Relaxed structures from a DFT study of Ir(CH2CHCH2)2 adsorbed on Ir(111)

They can include metastable forms and reference structures, such as a clean host or a free molecule. Learned potentials proposed many of the starting structures, and made any amorphous part.

A slab (C6H10Ir97), relaxed in rev-vdW-DF2 with the first 64 atoms held:
113
Lattice="10.9144 0 0 -5.4572 9.4522 0 0 0 30" pbc="T T F"
Ir 1.364 0.788 6
Ir 4.093 0.788 6
Ir 6.822 0.788 6
Ir 9.55 0.788 6
Ir 0 3.151 6
Ir 2.729 3.151 6
Ir 5.457 3.151 6
Ir 8.186 3.151 6
Ir -1.364 5.514 6
Ir 1.364 5.514 6
Ir 4.093 5.514 6
Ir 6.822 5.514 6
Ir -2.729 7.877 6
Ir 0 7.877 6
Ir 2.729 7.877 6
Ir 5.457 7.877 6
Ir 0 0 8.228
Ir 2.729 0 8.228
Ir 5.457 0 8.228
Ir 8.186 0 8.228
Ir -1.364 2.363 8.228
Ir 1.364 2.363 8.228
Ir 4.093 2.363 8.228
Ir 6.822 2.363 8.228
Ir -2.729 4.726 8.228
Ir 0 4.726 8.228
Ir 2.729 4.726 8.228
Ir 5.457 4.726 8.228
Ir -4.093 7.089 8.228
Ir -1.364 7.089 8.228
Ir 1.364 7.089 8.228
Ir 4.093 7.089 8.228
Ir 0 1.575 10.456
Ir 2.729 1.575 10.456
Ir 5.457 1.575 10.456
Ir 8.186 1.575 10.456
Ir -1.364 3.938 10.456
Ir 1.364 3.938 10.456
Ir 4.093 3.938 10.456
Ir 6.822 3.938 10.456
Ir -2.729 6.301 10.456
Ir 0 6.301 10.456
Ir 2.729 6.301 10.456
Ir 5.457 6.301 10.456
Ir -4.093 8.665 10.456
Ir -1.364 8.665 10.456
Ir 1.364 8.665 10.456
Ir 4.093 8.665 10.456
Ir 1.364 0.788 12.684
Ir 4.093 0.788 12.684
Ir 6.822 0.788 12.684
Ir 9.55 0.788 12.684
Ir 0 3.151 12.684
Ir 2.729 3.151 12.684
Ir 5.457 3.151 12.684
Ir 8.186 3.151 12.684
Ir -1.364 5.514 12.684
Ir 1.364 5.514 12.684
Ir 4.093 5.514 12.684
Ir 6.822 5.514 12.684
Ir -2.729 7.877 12.684
Ir 0 7.877 12.684
Ir 2.729 7.877 12.684
Ir 5.457 7.877 12.684
Ir 0.014 0.002 14.886
Ir 2.742 0.017 14.916
Ir 5.46 0.003 14.884
Ir 8.19 0.002 14.894
Ir 1.39 2.353 14.917
Ir 4.1 2.355 14.925
Ir 6.815 2.375 14.932
Ir 9.548 2.363 14.896
Ir 0.005 4.719 14.903
Ir 2.741 4.712 14.9
Ir 5.468 4.702 14.93
Ir 8.173 4.709 14.907
Ir -4.083 7.081 14.889
Ir -1.363 7.087 14.903
Ir 1.369 7.09 14.891
Ir 4.1 7.082 14.893
Ir 5.516 1.516 17.112
Ir -0.001 1.564 17.068
Ir 8.223 1.554 17.084
Ir -1.333 3.926 17.062
Ir 1.376 3.95 17.077
Ir 4.063 4.002 17.105
Ir -2.71 6.314 17.063
Ir 0.016 6.296 17.077
Ir 2.735 6.305 17.071
Ir 5.474 6.324 17.076
Ir -1.331 8.647 17.075
Ir -4.092 8.652 17.061
Ir 1.38 8.65 17.074
Ir 4.111 8.659 17.075
Ir 2.727 1.564 17.257
Ir 6.856 3.955 17.354
Ir 5.108 2.861 19.206
C 2.494 1.311 19.388
C 7.492 4.385 19.389
H 7.737 5.466 19.419
H 2.84 0.292 19.612
H 1.411 1.383 19.568
H 8.412 3.814 19.583
H 5.017 5.578 19.683
C 3.233 2.324 20.169
C 5.168 4.716 20.342
H 2.691 3.254 20.376
C 6.42 4.039 20.361
H 4.669 0.935 21.036
C 4.358 1.984 20.982
H 4.522 4.694 21.226
H 6.726 3.511 21.274
H 4.571 2.572 21.88

A slab (C6H10Ir97), relaxed in rev-vdW-DF2 with the first 64 atoms held:
113
Lattice="10.9144 0 0 -5.4572 9.4522 0 0 0 30" pbc="T T F"
Ir 1.364 0.788 6
Ir 4.093 0.788 6
Ir 6.822 0.788 6
Ir 9.55 0.788 6
Ir 0 3.151 6
Ir 2.729 3.151 6
Ir 5.457 3.151 6
Ir 8.186 3.151 6
Ir -1.364 5.514 6
Ir 1.364 5.514 6
Ir 4.093 5.514 6
Ir 6.822 5.514 6
Ir -2.729 7.877 6
Ir 0 7.877 6
Ir 2.729 7.877 6
Ir 5.457 7.877 6
Ir 0 0 8.228
Ir 2.729 0 8.228
Ir 5.457 0 8.228
Ir 8.186 0 8.228
Ir -1.364 2.363 8.228
Ir 1.364 2.363 8.228
Ir 4.093 2.363 8.228
Ir 6.822 2.363 8.228
Ir -2.729 4.726 8.228
Ir 0 4.726 8.228
Ir 2.729 4.726 8.228
Ir 5.457 4.726 8.228
Ir -4.093 7.089 8.228
Ir -1.364 7.089 8.228
Ir 1.364 7.089 8.228
Ir 4.093 7.089 8.228
Ir 0 1.575 10.456
Ir 2.729 1.575 10.456
Ir 5.457 1.575 10.456
Ir 8.186 1.575 10.456
Ir -1.364 3.938 10.456
Ir 1.364 3.938 10.456
Ir 4.093 3.938 10.456
Ir 6.822 3.938 10.456
Ir -2.729 6.301 10.456
Ir 0 6.301 10.456
Ir 2.729 6.301 10.456
Ir 5.457 6.301 10.456
Ir -4.093 8.665 10.456
Ir -1.364 8.665 10.456
Ir 1.364 8.665 10.456
Ir 4.093 8.665 10.456
Ir 1.364 0.788 12.684
Ir 4.093 0.788 12.684
Ir 6.822 0.788 12.684
Ir 9.55 0.788 12.684
Ir 0 3.151 12.684
Ir 2.729 3.151 12.684
Ir 5.457 3.151 12.684
Ir 8.186 3.151 12.684
Ir -1.364 5.514 12.684
Ir 1.364 5.514 12.684
Ir 4.093 5.514 12.684
Ir 6.822 5.514 12.684
Ir -2.729 7.877 12.684
Ir 0 7.877 12.684
Ir 2.729 7.877 12.684
Ir 5.457 7.877 12.684
Ir -1.359 2.372 14.914
Ir 1.363 2.369 14.894
Ir 4.096 2.361 14.897
Ir 6.831 2.362 14.893
Ir -2.705 4.721 14.908
Ir -0.001 4.739 14.939
Ir 2.722 4.731 14.901
Ir 5.466 4.722 14.897
Ir -4.085 7.081 14.906
Ir -1.341 7.074 14.917
Ir 1.354 7.078 14.916
Ir 4.078 7.079 14.91
Ir -2.724 9.444 14.9
Ir 0.001 9.439 14.894
Ir 2.723 9.442 14.907
Ir 5.447 9.449 14.893
Ir 0.014 1.556 17.074
Ir 2.734 1.564 17.081
Ir 5.468 1.578 17.076
Ir 8.188 1.572 17.081
Ir 1.41 3.895 17.074
Ir 4.113 3.92 17.08
Ir 6.823 3.929 17.078
Ir -2.751 6.319 17.062
Ir 2.779 6.256 17.101
Ir 5.468 6.294 17.079
Ir -4.095 8.664 17.082
Ir -1.373 8.688 17.077
Ir 1.353 8.718 17.109
Ir 4.107 8.665 17.079
Ir -1.349 3.927 17.164
Ir -0.005 6.292 17.326
C -1.12 4.295 19.237
Ir 1.681 7.21 19.222
C -0.81 5.754 19.318
H -1.734 6.361 19.379
H -0.308 3.666 19.631
H -2.078 4.026 19.71
H 3.445 9.144 19.922
H 4.216 6.665 19.961
C 0.209 6.226 20.295
C 2.551 8.78 20.436
C 3.282 6.474 20.497
H 7.311 0.109 20.751
H 0.662 5.407 20.879
H 3.166 5.454 20.871
H -0.187 7.003 20.974
C 2.579 7.536 21.137
H 1.922 7.349 21.989

A slab (C6H10Ir97), relaxed in rev-vdW-DF2 with the first 64 atoms held:
113
Lattice="10.9144 0 0 -5.4572 9.4522 0 0 0 30" pbc="T T F"
Ir 1.364 0.788 6
Ir 4.093 0.788 6
Ir 6.822 0.788 6
Ir 9.55 0.788 6
Ir 0 3.151 6
Ir 2.729 3.151 6
Ir 5.457 3.151 6
Ir 8.186 3.151 6
Ir -1.364 5.514 6
Ir 1.364 5.514 6
Ir 4.093 5.514 6
Ir 6.822 5.514 6
Ir -2.729 7.877 6
Ir 0 7.877 6
Ir 2.729 7.877 6
Ir 5.457 7.877 6
Ir 0 0 8.228
Ir 2.729 0 8.228
Ir 5.457 0 8.228
Ir 8.186 0 8.228
Ir -1.364 2.363 8.228
Ir 1.364 2.363 8.228
Ir 4.093 2.363 8.228
Ir 6.822 2.363 8.228
Ir -2.729 4.726 8.228
Ir 0 4.726 8.228
Ir 2.729 4.726 8.228
Ir 5.457 4.726 8.228
Ir -4.093 7.089 8.228
Ir -1.364 7.089 8.228
Ir 1.364 7.089 8.228
Ir 4.093 7.089 8.228
Ir 0 1.575 10.456
Ir 2.729 1.575 10.456
Ir 5.457 1.575 10.456
Ir 8.186 1.575 10.456
Ir -1.364 3.938 10.456
Ir 1.364 3.938 10.456
Ir 4.093 3.938 10.456
Ir 6.822 3.938 10.456
Ir -2.729 6.301 10.456
Ir 0 6.301 10.456
Ir 2.729 6.301 10.456
Ir 5.457 6.301 10.456
Ir -4.093 8.665 10.456
Ir -1.364 8.665 10.456
Ir 1.364 8.665 10.456
Ir 4.093 8.665 10.456
Ir 1.364 0.788 12.684
Ir 4.093 0.788 12.684
Ir 6.822 0.788 12.684
Ir 9.55 0.788 12.684
Ir 0 3.151 12.684
Ir 2.729 3.151 12.684
Ir 5.457 3.151 12.684
Ir 8.186 3.151 12.684
Ir -1.364 5.514 12.684
Ir 1.364 5.514 12.684
Ir 4.093 5.514 12.684
Ir 6.822 5.514 12.684
Ir -2.729 7.877 12.684
Ir 0 7.877 12.684
Ir 2.729 7.877 12.684
Ir 5.457 7.877 12.684
Ir 0 -0.001 14.907
Ir 2.73 0.003 14.889
Ir 5.466 0 14.899
Ir 8.188 0.016 14.908
Ir 1.359 2.35 14.911
Ir 9.547 2.344 14.934
Ir 4.1 2.36 14.897
Ir 6.841 2.352 14.919
Ir -2.724 4.718 14.903
Ir 0.002 4.715 14.896
Ir 2.732 4.725 14.899
Ir 5.463 4.731 14.909
Ir -4.093 7.096 14.908
Ir -1.359 7.085 14.895
Ir 1.374 7.091 14.896
Ir 4.103 7.102 14.916
Ir 0.025 1.591 17.126
Ir 2.761 1.578 17.071
Ir 5.455 1.567 17.077
Ir -1.347 3.949 17.079
Ir 1.376 3.932 17.082
Ir 4.104 3.931 17.084
Ir 6.831 3.941 17.081
Ir -2.71 6.292 17.084
Ir 0.016 6.293 17.084
Ir 2.731 6.284 17.08
Ir 5.472 6.279 17.094
Ir -4.027 8.64 17.126
Ir 1.36 8.647 17.072
Ir 4.063 8.627 17.106
Ir -1.352 8.656 17.079
Ir 8.194 1.57 17.23
Ir 5.37 9.212 19.189
C 8.179 1.605 19.376
H 7.152 1.281 19.615
H 8.274 2.672 19.625
H 2.313 0.93 19.748
H 2.85 8.289 19.828
H -3.394 7.818 20.041
C 9.15 0.807 20.19
C 1.371 1.002 20.301
C 3.603 8.853 20.388
H 1.056 2.018 20.549
C -4.319 8.057 20.572
H 9.619 1.396 20.989
H 6.097 7.209 21.049
C -4.53 9.365 21.097
H 3.871 8.417 21.354
H 0.267 0.074 21.952

A slab (C6H10Ir97), relaxed in rev-vdW-DF2 with the first 64 atoms held:
113
Lattice="10.9144 0 0 -5.4572 9.4522 0 0 0 30" pbc="T T F"
Ir 1.364 0.788 6
Ir 4.093 0.788 6
Ir 6.822 0.788 6
Ir 9.55 0.788 6
Ir 0 3.151 6
Ir 2.729 3.151 6
Ir 5.457 3.151 6
Ir 8.186 3.151 6
Ir -1.364 5.514 6
Ir 1.364 5.514 6
Ir 4.093 5.514 6
Ir 6.822 5.514 6
Ir -2.729 7.877 6
Ir 0 7.877 6
Ir 2.729 7.877 6
Ir 5.457 7.877 6
Ir 0 0 8.228
Ir 2.729 0 8.228
Ir 5.457 0 8.228
Ir 8.186 0 8.228
Ir -1.364 2.363 8.228
Ir 1.364 2.363 8.228
Ir 4.093 2.363 8.228
Ir 6.822 2.363 8.228
Ir -2.729 4.726 8.228
Ir 0 4.726 8.228
Ir 2.729 4.726 8.228
Ir 5.457 4.726 8.228
Ir -4.093 7.089 8.228
Ir -1.364 7.089 8.228
Ir 1.364 7.089 8.228
Ir 4.093 7.089 8.228
Ir 0 1.575 10.456
Ir 2.729 1.575 10.456
Ir 5.457 1.575 10.456
Ir 8.186 1.575 10.456
Ir -1.364 3.938 10.456
Ir 1.364 3.938 10.456
Ir 4.093 3.938 10.456
Ir 6.822 3.938 10.456
Ir -2.729 6.301 10.456
Ir 0 6.301 10.456
Ir 2.729 6.301 10.456
Ir 5.457 6.301 10.456
Ir -4.093 8.665 10.456
Ir -1.364 8.665 10.456
Ir 1.364 8.665 10.456
Ir 4.093 8.665 10.456
Ir 1.364 0.788 12.684
Ir 4.093 0.788 12.684
Ir 6.822 0.788 12.684
Ir 9.55 0.788 12.684
Ir 0 3.151 12.684
Ir 2.729 3.151 12.684
Ir 5.457 3.151 12.684
Ir 8.186 3.151 12.684
Ir -1.364 5.514 12.684
Ir 1.364 5.514 12.684
Ir 4.093 5.514 12.684
Ir 6.822 5.514 12.684
Ir -2.729 7.877 12.684
Ir 0 7.877 12.684
Ir 2.729 7.877 12.684
Ir 5.457 7.877 12.684
Ir 0.003 0.013 14.929
Ir 2.73 0.01 14.901
Ir 5.469 0.001 14.893
Ir -1.339 2.35 14.91
Ir 1.367 2.355 14.917
Ir 4.08 2.367 14.931
Ir 6.823 2.361 14.897
Ir 0.008 4.714 14.897
Ir 2.727 4.71 14.93
Ir 5.433 4.712 14.91
Ir 8.187 4.721 14.891
Ir -4.092 7.091 14.889
Ir -1.358 7.088 14.89
Ir 1.378 7.087 14.891
Ir 4.102 7.093 14.909
Ir 2.755 9.448 14.902
Ir 2.812 1.492 17.117
Ir 5.494 1.556 17.075
Ir 8.171 1.591 17.056
Ir 6.846 3.935 17.064
Ir -1.367 3.959 17.069
Ir 1.328 4.036 17.113
Ir -2.719 6.292 17.073
Ir 0.006 6.311 17.071
Ir 2.739 6.321 17.077
Ir 5.48 6.303 17.058
Ir -4.043 8.626 17.067
Ir -1.335 8.641 17.073
Ir 1.376 8.658 17.075
Ir 4.116 8.666 17.178
Ir -0.01 1.567 17.27
Ir 4.111 3.949 17.255
Ir 1.842 2.531 19.111
C 4.417 9.081 19.243
C 10.274 1.07 19.322
C 4.425 4.075 19.389
H 9.399 1.729 19.451
H 4.894 5.055 19.567
H 5.194 8.406 19.629
H 5.127 3.272 19.655
H 3.451 8.873 19.73
C 3.142 3.948 20.109
C 0.471 1.468 20.237
H 2.565 4.875 20.22
H 1.016 0.608 20.666
C 2.834 2.846 20.964
H 0.131 2.131 21.05
H 3.593 2.073 21.131
H 2.136 2.993 21.792
